Relaxed structures from a DFT study of C on O's site next to interstitial F in SiO2 (P3221)

They can include metastable forms and reference structures, such as a clean host or a free molecule. Learned potentials proposed many of the starting structures, and made any amorphous part.

A periodic cell (CFO95Si48, charge +1), relaxed in r2SCAN:
145
Lattice="-12.2978 4.2601 0 -2.4596 -12.7802 0 7.3787 4.2601 10.8319" pbc="T T T"
Si -6.083 -10.518 0.014
Si -8.51 -6.255 0.013
Si -3.623 -6.246 0.009
Si -10.988 -2.01 0.011
Si -6.063 -2.022 0
Si -8.482 2.178 0.041
Si -13.397 -6.019 0.199
O -4.581 -10.301 0.584
O -2.148 -6.025 0.623
O -9.528 -1.77 0.647
O -4.6 -1.802 0.638
O -12.032 2.545 0.58
O -7.055 -6.008 0.654
O -11.91 -5.862 0.73
O -7.046 2.394 0.71
O -9.579 1.748 1.132
O -9.506 -6.776 1.182
O -4.605 -6.74 1.192
O -2.153 -2.561 1.174
O -11.989 -2.518 1.174
O -7.065 -2.511 1.17
O -4.557 1.789 1.244
O -2.122 -10.849 1.288
Si -3.657 -10.722 1.836
Si -6.069 -6.512 1.832
Si -1.158 -6.535 1.795
Si -8.521 -2.265 1.812
Si -3.61 -2.283 1.82
Si -11.046 2.005 1.757
Si -10.927 -6.505 1.875
Si -6.025 1.968 1.888
O -1.679 -7.952 2.386
O -11.556 -7.889 2.404
O 0.705 -3.635 2.38
O -1.657 0.645 2.437
O -6.6 -7.897 2.464
O -9.043 -3.645 2.465
O -4.147 -3.638 2.507
O -6.505 0.579 2.548
O 1.336 -1.136 2.917
O -3.655 -9.592 2.982
O -6.016 -5.404 3.007
O -1.108 -5.438 2.98
O -8.456 -1.135 2.965
O -3.522 -1.132 2.951
O -6.015 3.127 3.012
O -10.847 -5.447 3.08
Si -7.534 -8.502 3.638
Si -2.63 -8.495 3.584
Si -0.182 -4.26 3.581
Si -2.6 0.017 3.598
Si -10.03 4.263 3.576
Si -5.099 -4.25 3.659
Si -9.942 -4.244 3.665
Si -7.53 -0.01 3.652
O -3.496 -7.279 4.173
O -1.112 -3.115 4.232
O 1.318 1.148 4.194
O -8.473 1.164 4.228
O -3.54 1.16 4.237
O -8.469 -7.348 4.272
O -10.911 -3.11 4.271
O -6.054 -3.114 4.294
O 0.788 -4.852 4.731
O -9.102 3.651 4.747
O -1.724 -9.139 4.753
O -8.99 -4.823 4.835
O -1.651 -0.594 4.754
O -4.139 3.661 4.804
O -4.188 -4.851 4.856
O -6.68 -0.635 4.876
Si -3.606 -6.25 5.406
Si 1.3 -6.222 5.404
Si -1.135 -1.983 5.385
Si 1.269 2.249 5.377
Si -8.55 2.28 5.396
Si -3.626 2.261 5.419
Si -8.529 -6.242 5.451
Si -6.126 -2.02 5.478
O 0.325 -1.774 6.027
O -9.536 -1.706 6.048
O -7.089 2.544 6.03
O 2.743 2.467 5.99
O -7.066 -6.048 6.107
O -2.172 -5.992 6.089
O -4.657 -1.769 6.101
O -2.175 2.491 6.079
O -4.598 -6.892 6.514
O 0.303 -6.71 6.578
O -2.141 -2.454 6.562
O 2.773 -2.5 6.578
O -4.647 1.732 6.558
O 0.29 1.735 6.553
O -7.095 6.054 6.601
O -7.104 -2.545 6.669
Si -6.037 -6.653 7.186
Si -1.155 -6.51 7.234
Si -8.601 -2.265 7.232
Si 1.306 -2.275 7.211
Si -3.587 -2.229 7.208
Si -6.106 1.995 7.187
Si -1.157 1.976 7.221
Si 3.712 1.986 7.188
O 3.096 -7.892 7.846
O -4.062 -3.653 7.839
O 0.778 -3.662 7.849
O -6.677 0.608 7.795
O 3.212 0.594 7.828
O -4.138 4.776 7.842
O -1.66 -7.911 7.853
O -1.682 0.59 7.862
O 3.691 3.115 8.349
O -5.845 -5.557 8.379
O -1.102 -5.406 8.416
O 3.808 -5.437 8.432
O -3.552 -1.167 8.422
O 1.356 -1.168 8.388
O -6.028 3.06 8.4
O -1.059 3.085 8.392
Si 2.171 -8.545 9.01
Si -4.861 -4.447 8.957
Si -0.148 -4.259 9.033
Si -7.577 0.025 8.993
Si -2.604 -0.006 9.044
Si 2.293 -0.013 9.012
Si -5.084 4.206 9.026
Si -0.117 4.23 9.02
F -7.277 -3.492 9.525
O -6.012 5.374 9.638
O 1.279 -7.393 9.696
O -1.077 -3.104 9.671
O 3.799 -3.125 9.687
O -3.551 1.136 9.672
O 1.357 1.129 9.657
O -1.062 5.372 9.668
C -6.057 -3.225 9.803
O -6.544 -0.556 10.129
O -3.99 -4.907 10.211
O 0.781 -4.872 10.206
O -1.677 -0.614 10.217
O 3.241 -0.613 10.179
O -4.148 3.629 10.207
O 0.814 3.633 10.196
O 5.562 3.567 10.157
Si 6.171 2.22 10.806

A periodic cell (CFO95Si48, net moment 1 μB), relaxed in r2SCAN:
145
Lattice="-12.2978 4.2601 0 -2.4596 -12.7802 0 7.3787 4.2601 10.8319" pbc="T T T"
Si -13.465 -6.267 0.008
Si -10.993 -1.98 0.004
Si -3.6 -6.231 0.056
Si -1.219 -2.031 0.07
O -4.631 -10.26 0.622
O -7.101 -6.046 0.583
O -7.059 2.496 0.618
O -12.014 -6.033 0.667
O -2.145 -6.024 0.719
O -9.551 -1.725 0.672
O -4.624 -1.681 0.651
O -12.05 2.468 0.696
O -2.187 -11.052 1.148
O -9.549 -6.792 1.143
O -11.984 -2.62 1.107
O -9.528 1.806 1.11
O -4.639 -6.705 1.201
O -2.219 -2.557 1.229
O -7.085 -2.456 1.153
O -4.615 1.763 1.15
Si -3.646 -10.8 1.787
Si -10.997 -6.551 1.808
Si -1.11 -6.615 1.809
Si -6.131 -6.518 1.785
Si -3.688 -2.258 1.841
Si -8.537 -2.248 1.816
Si -10.972 1.975 1.792
Si -6.075 1.988 1.795
O -1.676 -7.99 2.426
O -11.525 -7.938 2.44
O -6.622 -7.921 2.415
O -9.048 -3.65 2.431
O -4.353 -3.617 2.405
O -11.387 0.532 2.384
O -6.604 0.604 2.437
O -1.738 0.602 2.416
O -6.171 -5.399 2.949
O -3.568 -9.708 2.976
O -0.906 -5.553 3.005
O -10.894 -5.445 2.98
O -8.466 -1.153 3.003
O 1.387 -1.202 2.994
O -3.581 -1.148 3.016
O -6.015 3.094 2.972
Si -2.62 -8.567 3.604
Si -7.544 -8.528 3.598
Si 0.031 -4.37 3.576
Si -9.958 -4.29 3.604
Si -5.218 -4.275 3.605
Si -7.527 0.002 3.623
Si -2.656 0.028 3.618
Si -9.991 4.232 3.616
F -2.407 -3.431 4.007
O -8.486 -7.386 4.233
O -3.552 -7.408 4.224
O 1.362 1.119 4.243
O -3.608 1.179 4.227
O -10.905 -3.168 4.264
C -1.108 -3.164 4.334
O -6.108 -3.128 4.304
O -8.455 1.158 4.257
O -4.309 -4.966 4.748
O 1.019 -4.894 4.739
O -1.686 -9.164 4.778
O -9.014 -4.886 4.772
O -6.6 -0.604 4.801
O -1.694 -0.48 4.822
O -9.05 3.65 4.793
O -4.149 3.668 4.781
Si -8.521 -6.28 5.41
Si -3.668 -6.295 5.388
Si 1.372 -6.308 5.425
Si -6.074 -1.985 5.446
Si 1.302 2.233 5.414
Si -8.523 2.267 5.43
Si -3.634 2.277 5.414
Si -1.113 -1.804 5.549
O -2.207 -5.989 6.01
O -4.578 -1.751 6.007
O -2.162 2.491 6.038
O -7.062 -6.064 6.056
O -9.486 -1.882 6.115
O 0.368 -1.568 6.138
O -7.067 2.512 6.075
O 2.762 2.472 6.055
O 0.274 -6.726 6.53
O -4.616 -6.835 6.584
O 2.776 -2.498 6.598
O 0.3 1.739 6.579
O -4.617 1.776 6.598
O -7.068 6.01 6.575
O -7.003 -2.452 6.685
O -2.107 -2.288 6.733
Si -6.064 -6.543 7.233
Si -1.19 -6.5 7.163
Si -3.631 -2.178 7.245
Si -6.075 2.008 7.246
Si -1.164 1.988 7.206
Si 3.774 1.994 7.22
Si -8.481 -2.286 7.306
Si 1.337 -2.217 7.266
O -1.702 -7.893 7.799
O -4.122 -3.59 7.844
O 0.741 -3.609 7.822
O -1.681 0.595 7.838
O -6.61 0.628 7.887
O 3.263 0.616 7.884
O -4.149 4.888 7.924
O -8.951 -3.676 7.973
O -1.116 -5.393 8.338
O -5.969 -5.388 8.358
O 3.81 -5.384 8.431
O -3.674 -1.056 8.409
O -6.015 3.118 8.419
O -1.095 3.111 8.368
O 3.847 3.131 8.366
O 1.446 -1.175 8.491
Si -0.183 -4.25 8.987
Si -5.05 -4.232 9.001
Si -2.642 0.03 9.011
Si -0.159 4.273 8.981
Si 2.315 -8.532 9.067
Si -7.538 0.019 9.063
Si 2.358 0.016 9.08
Si -5.102 4.274 9.075
O 1.366 -7.362 9.641
O -1.136 -3.12 9.627
O -3.508 1.244 9.609
O -1.086 5.426 9.623
O -6.004 -3.111 9.661
O 3.839 -3.089 9.719
O 1.403 1.16 9.691
O -6.063 5.407 9.702
O 0.784 3.669 10.148
O 0.753 -4.87 10.152
O -4.093 -4.84 10.153
O -6.599 -0.611 10.217
O -1.736 -0.623 10.179
O 3.312 -0.566 10.246
O 5.622 3.619 10.289
O -4.188 3.675 10.267
Si 1.289 -6.244 10.807
Si -1.193 -2.011 10.798
Si 1.306 2.304 10.828
Si -1.134 6.546 10.788

A periodic cell (CFO95Si48, charge -1), relaxed in r2SCAN:
145
Lattice="-12.2978 4.2601 0 -2.4596 -12.7802 0 7.3787 4.2601 10.8319" pbc="T T T"
Si -13.464 -6.278 0.018
Si -10.996 -1.978 0.006
Si -6.063 -1.953 0.006
Si -3.599 -6.228 0.069
Si -1.223 -2.05 0.072
O -4.63 -10.3 0.646
O -7.091 -6.031 0.603
O -7.072 2.497 0.626
O -12.009 -6.038 0.667
O -2.148 -6.001 0.728
O -9.548 -1.73 0.665
O -4.629 -1.665 0.669
O -12.064 2.422 0.72
O -11.995 -2.609 1.1
O -7.091 -2.462 1.146
O -9.544 1.782 1.073
O -2.178 -11.054 1.167
O -9.538 -6.768 1.161
O -4.635 -6.699 1.219
O -2.265 -2.582 1.175
O -4.63 1.767 1.15
Si -3.638 -10.82 1.816
Si -1.106 -6.578 1.83
Si -10.992 -6.54 1.817
Si -6.127 -6.515 1.805
Si -8.539 -2.247 1.813
Si -10.979 1.909 1.809
Si -6.086 1.99 1.8
Si -3.688 -2.262 1.867
O -1.678 -7.972 2.415
O -11.501 -7.929 2.449
O -6.623 -7.926 2.417
O -9.051 -3.649 2.431
O -4.445 -3.604 2.366
O -11.304 0.443 2.374
O -6.611 0.609 2.447
O -1.696 0.589 2.476
O -3.565 -9.694 2.974
O -0.894 -5.544 3.027
O -10.907 -5.425 2.983
O -6.173 -5.419 2.99
O -8.459 -1.16 3.003
O 1.444 -1.228 2.972
O -3.604 -1.105 2.996
O -6.023 3.101 2.974
Si -2.61 -8.555 3.596
Si -7.55 -8.524 3.601
Si -9.97 -4.27 3.609
Si -5.218 -4.271 3.615
Si -0.014 -4.286 3.6
Si -7.533 -0.001 3.63
Si -9.978 4.216 3.606
Si -2.656 0.021 3.66
F -2.472 -3.338 3.781
O -8.489 -7.371 4.223
O -3.54 -7.405 4.229
C -1.103 -3.049 4.176
O 1.373 1.107 4.229
O -3.62 1.221 4.184
O -10.904 -3.144 4.266
O -6.117 -3.141 4.336
O -8.459 1.153 4.267
O -4.288 -4.954 4.743
O 1.036 -4.851 4.728
O -1.67 -9.17 4.758
O -9.027 -4.877 4.774
O -6.605 -0.608 4.806
O -9.034 3.655 4.794
O -4.171 3.682 4.8
O -1.806 -0.442 4.948
Si -8.528 -6.271 5.406
Si -3.655 -6.282 5.386
Si 1.37 -6.253 5.405
Si 1.303 2.222 5.397
Si -8.535 2.264 5.437
Si -3.644 2.277 5.403
Si -6.074 -1.985 5.461
Si -1.143 -1.871 5.461
O -2.209 -5.999 6.035
O -4.584 -1.74 6.019
O -2.179 2.499 6.039
O -7.073 -6.051 6.057
O -9.481 -1.863 6.106
O 0.338 -1.584 6.098
O -7.076 2.502 6.081
O 2.757 2.463 6.055
O 0.291 -6.698 6.525
O -4.624 -6.826 6.568
O 2.759 -2.482 6.603
O 0.291 1.738 6.556
O -4.626 1.758 6.584
O -7.072 6.006 6.567
O -7.008 -2.441 6.702
O -2.099 -2.304 6.738
Si -6.066 -6.538 7.225
Si -1.169 -6.491 7.167
Si -3.607 -2.179 7.235
Si 1.295 -2.203 7.231
Si -6.077 1.997 7.244
Si -1.167 1.99 7.194
Si 3.772 1.988 7.219
Si -8.493 -2.276 7.304
O -1.656 -7.896 7.804
O -4.138 -3.581 7.842
O 0.748 -3.598 7.838
O -6.616 0.625 7.898
O -1.676 0.614 7.858
O 3.265 0.611 7.884
O -4.149 4.887 7.906
O -8.964 -3.669 7.967
O -1.078 3.128 8.343
O -5.97 -5.391 8.358
O -1.101 -5.397 8.356
O 3.798 -5.382 8.441
O -3.668 -1.06 8.413
O -6.005 3.112 8.411
O 3.854 3.124 8.365
O 1.411 -1.151 8.459
Si -5.05 -4.231 8.999
Si -0.167 -4.25 8.995
Si -2.64 0.028 9.012
Si -0.137 4.277 8.971
Si 2.322 -8.541 9.071
Si -7.542 0.012 9.074
Si 2.342 0.011 9.068
Si -5.095 4.272 9.063
O -3.512 1.233 9.62
O -1.063 5.44 9.597
O 1.367 -7.381 9.656
O -6.011 -3.126 9.676
O -1.119 -3.133 9.662
O 3.844 -3.101 9.746
O 1.412 1.169 9.69
O -6.056 5.404 9.684
O -4.087 -4.839 10.144
O 0.781 -4.88 10.152
O -6.599 -0.626 10.219
O -1.725 -0.626 10.177
O 3.29 -0.586 10.231
O -4.173 3.674 10.245
O 0.781 3.668 10.153
O 5.65 3.613 10.277
Si 1.293 -6.259 10.817
Si -1.181 -2.004 10.811
Si -1.141 6.541 10.78
